Relaxed structures from a DFT study of trisilylamine adsorbed on hydroxylated bixbyite Y2O3(111), with 3.1 bridging OH per nm²

They can include metastable forms and reference structures, such as a clean host or a free molecule. Learned potentials proposed many of the starting structures, and made any amorphous part.

A slab (H21NO78Si3Y48), relaxed in r2SCAN+rVV10 with the first 49 atoms held:
151
Lattice="14.9658 0 0 -7.4829 12.9608 0 0 0 32" pbc="T T F"
H -1.825 3.313 5.002
H 5.525 9.718 5.001
H -3.696 12.884 5
H 0.259 6.599 5.153
H -1.896 9.438 5.152
H 1.629 9.884 5.155
O -1.912 3.443 5.949
O 5.454 9.578 5.948
O -3.539 12.895 5.947
O 0.044 6.606 6.089
O -1.782 9.615 6.089
O 1.737 9.692 6.09
O 3.625 6.319 6.573
O -3.821 6.657 6.573
O 0.195 12.936 6.573
O 10.947 0.073 6.771
O 9.253 3.142 6.771
O 2.075 3.438 6.77
O 5.58 3.372 6.772
O 7.615 6.438 6.772
O 9.425 9.44 6.77
Y -1.958 5.545 7.085
Y 3.656 8.487 7.086
Y -1.699 11.879 7.085
Y 3.739 2.058 7.239
Y 7.326 2.067 7.162
Y 11.31 2.204 7.24
Y 9.509 5.306 7.162
Y 5.612 5.577 7.162
Y 7.397 8.688 7.24
Y 1.765 5.472 7.426
Y -0.001 8.637 7.362
Y -3.624 8.691 7.426
Y 1.857 11.748 7.427
Y 0.221 2.395 7.503
Y -5.519 11.567 7.505
Y 5.295 11.95 7.504
O 1.839 0.818 7.775
O 13.335 1.179 7.775
O 7.274 10.954 7.776
O 5.481 0.798 8.087
O 11.531 4.343 8.086
O -0.264 4.528 8.118
O 5.435 7.81 8.087
O 3.69 10.464 8.118
O -3.429 10.92 8.118
O -1.657 7.545 8.301
O 1.773 7.75 8.301
O -0.12 10.617 8.302
O 7.562 2.324 9.309
O 5.693 5.243 9.318
O 9.167 5.401 9.311
O 11.023 1.927 9.472
O 3.642 2.452 9.483
O 7.778 8.577 9.482
O 2.051 5.157 9.645
O -4.037 8.605 9.642
O 1.993 12.151 9.642
O 0.228 2.146 9.726
O -5.735 11.681 9.731
O 5.501 12.077 9.733
Y 2.101 0.947 10.106
Y 13.092 1.343 10.107
Y 7.256 10.666 10.099
Y 5.615 1.353 10.193
Y 10.99 4.189 10.188
Y 5.829 7.418 10.204
Y 0.003 4.323 10.315
Y -3.733 10.79 10.315
Y 3.727 10.8 10.331
Y 7.477 4.319 10.376
Y 9.126 1.218 10.482
Y 3.973 4.444 10.509
Y 1.873 7.309 10.527
Y 9.351 7.296 10.484
Y -2.09 7.682 10.538
Y 0.22 10.942 10.53
O -0.209 6.487 10.914
O 1.963 9.532 10.91
O -1.749 9.903 10.911
O 4.025 0.02 10.993
O 12.926 3.468 10.997
O 5.498 9.466 11.018
O 7.184 0.066 11.182
O 11.326 6.193 11.18
O 3.926 6.697 11.205
O 5.78 3.24 11.426
O 9.272 3.388 11.388
O 7.38 6.33 11.417
O 13.184 0.861 12.338
O 1.641 1.11 12.338
O 7.623 10.997 12.342
O 0.278 4.086 12.494
O -4.041 10.655 12.516
O 9.539 0.824 12.572
O 3.45 4.278 12.641
O 9.501 7.845 12.591
O 3.777 11.098 12.558
O 0.193 10.65 12.847
O 1.642 7.502 12.861
O -1.819 7.8 12.853
Y -1.761 3.144 13.2
Y -0.198 6.212 13.168
Y 2.13 9.704 13.184
Y 5.707 9.928 13.196
Y -1.973 10.007 13.156
Y -3.866 12.886 13.197
Y 0.002 0.016 13.292
Y 3.474 6.352 13.443
Y -3.701 6.576 13.418
Y 0.087 12.911 13.427
Y 9.364 3.05 13.539
Y 11.315 0.146 13.58
Y 1.919 3.053 13.578
Y 5.436 3.264 13.61
Y 7.752 6.632 13.55
Y 9.213 9.749 13.582
O 7.346 2.188 13.905
O -2.053 5.183 13.851
O 9.442 5.261 13.879
O 4.103 8.515 13.906
O -1.947 12.146 13.852
O 5.691 5.596 13.994
O 7.314 8.714 14.05
O 3.802 1.935 14.064
O 11.356 2.311 14.076
O -5.685 11.987 14.549
O 5.771 11.956 14.539
O -0.051 2.031 14.557
O 1.628 5.205 14.596
O -3.872 8.749 14.682
O 2.004 12.027 14.669
H 2.494 9.146 15.447
H 5.785 11.628 15.444
H -0.279 2.049 15.491
H 1.63 5.401 15.539
H -5.569 12.179 15.483
H -3.72 8.753 15.632
H 1.955 11.739 15.585
Si 3.953 8.561 15.655
H 5.381 4.153 15.774
Si 5.63 5.697 15.76
H 7.054 6.286 15.786
N 4.165 6.766 15.832
H 5.075 9.594 15.764
H 1.93 6.807 17.2
H 3.652 8.686 17.161
H 3.216 4.829 17.318
H 5.669 5.601 17.296
Si 3.342 6.319 17.317
H 3.892 6.757 18.615

A slab (H21NO78Si3Y48), relaxed in r2SCAN+rVV10 with the first 49 atoms held:
151
Lattice="14.9658 0 0 -7.4829 12.9608 0 0 0 32" pbc="T T F"
H -1.825 3.313 5.002
H 5.525 9.718 5.001
H -3.696 12.884 5
H 0.259 6.599 5.153
H -1.896 9.438 5.152
H 1.629 9.884 5.155
O -1.912 3.443 5.949
O 5.454 9.578 5.948
O -3.539 12.895 5.947
O 0.044 6.606 6.089
O -1.782 9.615 6.089
O 1.737 9.692 6.09
O 3.625 6.319 6.573
O -3.821 6.657 6.573
O 0.195 12.936 6.573
O 10.947 0.073 6.771
O 9.253 3.142 6.771
O 2.075 3.438 6.77
O 5.58 3.372 6.772
O 7.615 6.438 6.772
O 9.425 9.44 6.77
Y -1.958 5.545 7.085
Y 3.656 8.487 7.086
Y -1.699 11.879 7.085
Y 3.739 2.058 7.239
Y 7.326 2.067 7.162
Y 11.31 2.204 7.24
Y 9.509 5.306 7.162
Y 5.612 5.577 7.162
Y 7.397 8.688 7.24
Y 1.765 5.472 7.426
Y -0.001 8.637 7.362
Y -3.624 8.691 7.426
Y 1.857 11.748 7.427
Y 0.221 2.395 7.503
Y -5.519 11.567 7.505
Y 5.295 11.95 7.504
O 1.839 0.818 7.775
O 13.335 1.179 7.775
O 7.274 10.954 7.776
O 5.481 0.798 8.087
O 11.531 4.343 8.086
O -0.264 4.528 8.118
O 5.435 7.81 8.087
O 3.69 10.464 8.118
O -3.429 10.92 8.118
O -1.657 7.545 8.301
O 1.773 7.75 8.301
O -0.12 10.617 8.302
O 7.573 2.313 9.307
O 5.707 5.244 9.306
O 9.178 5.396 9.31
O 11.029 1.927 9.48
O 3.642 2.446 9.473
O 7.782 8.58 9.475
O 2.042 5.157 9.643
O -4.037 8.599 9.643
O 1.988 12.148 9.643
O 0.229 2.155 9.734
O -5.735 11.682 9.732
O 5.505 12.083 9.733
Y 2.105 0.945 10.109
Y 13.095 1.339 10.098
Y 7.253 10.662 10.109
Y 5.617 1.343 10.187
Y 10.995 4.19 10.199
Y 5.839 7.423 10.188
Y 0.009 4.328 10.332
Y -3.736 10.788 10.323
Y 3.731 10.802 10.322
Y 7.483 4.317 10.358
Y 9.127 1.211 10.489
Y 3.974 4.442 10.482
Y 1.888 7.302 10.525
Y 9.343 7.294 10.484
Y -2.105 7.672 10.541
Y 0.215 10.928 10.544
O -0.207 6.494 10.922
O 1.973 9.526 10.914
O -1.757 9.886 10.927
O 4.028 0.023 10.999
O 12.938 3.464 11.025
O 5.49 9.462 11.005
O 7.182 0.056 11.187
O 11.31 6.186 11.212
O 3.947 6.705 11.18
O 5.785 3.233 11.388
O 9.271 3.388 11.387
O 7.39 6.335 11.392
O 13.196 0.864 12.349
O 1.644 1.113 12.334
O 7.622 10.975 12.342
O -4.061 10.67 12.513
O 3.771 11.14 12.526
O 9.524 0.819 12.587
O 0.236 4.159 12.567
O 3.429 4.287 12.572
O 9.464 7.865 12.586
O 1.643 7.474 12.834
O -1.849 7.75 12.852
O 0.185 10.636 12.86
Y -1.709 3.026 13.2
Y -0.14 6.294 13.162
Y 2.175 9.673 13.159
Y 5.623 9.857 13.215
Y -1.998 9.999 13.181
Y -3.865 12.905 13.206
Y -7.463 12.943 13.293
Y 3.662 6.432 13.422
Y -3.815 6.7 13.449
Y 0.076 12.9 13.423
Y 9.35 3.066 13.537
Y 5.45 3.328 13.54
Y 7.622 6.579 13.546
Y 11.302 0.134 13.578
Y 1.956 3.085 13.58
Y 9.167 9.763 13.578
O 7.346 2.194 13.91
O 9.387 5.287 13.896
O 5.704 5.499 13.915
O 4.008 8.574 13.861
O -1.955 12.14 13.861
O 11.357 2.325 14.031
O -2.125 5.128 14.021
O 3.812 1.972 14.082
O 7.28 8.681 14.093
O 0.021 1.953 14.519
O 5.741 11.894 14.548
O 1.902 5.262 14.647
O -3.859 8.879 14.624
O -5.69 11.988 14.553
O 2.027 11.96 14.692
H -0.513 7.92 15.27
H -0.302 2.222 15.389
H -3.651 8.664 15.539
H 5.852 11.721 15.487
H -5.573 12.197 15.484
H 1.785 5.353 15.596
H -3.014 6.502 15.647
H 1.958 11.815 15.64
H -1.576 3.606 15.725
Si -2.304 5.034 15.69
H 11.471 4.48 16.403
N -0.972 5.717 16.662
Si -0.717 7.408 16.677
H 0.837 3.717 16.819
H -1.799 8.251 17.248
H 0.55 7.721 17.389
Si -0.113 4.555 17.61
H -1.024 3.637 18.334
H 0.711 5.29 18.607
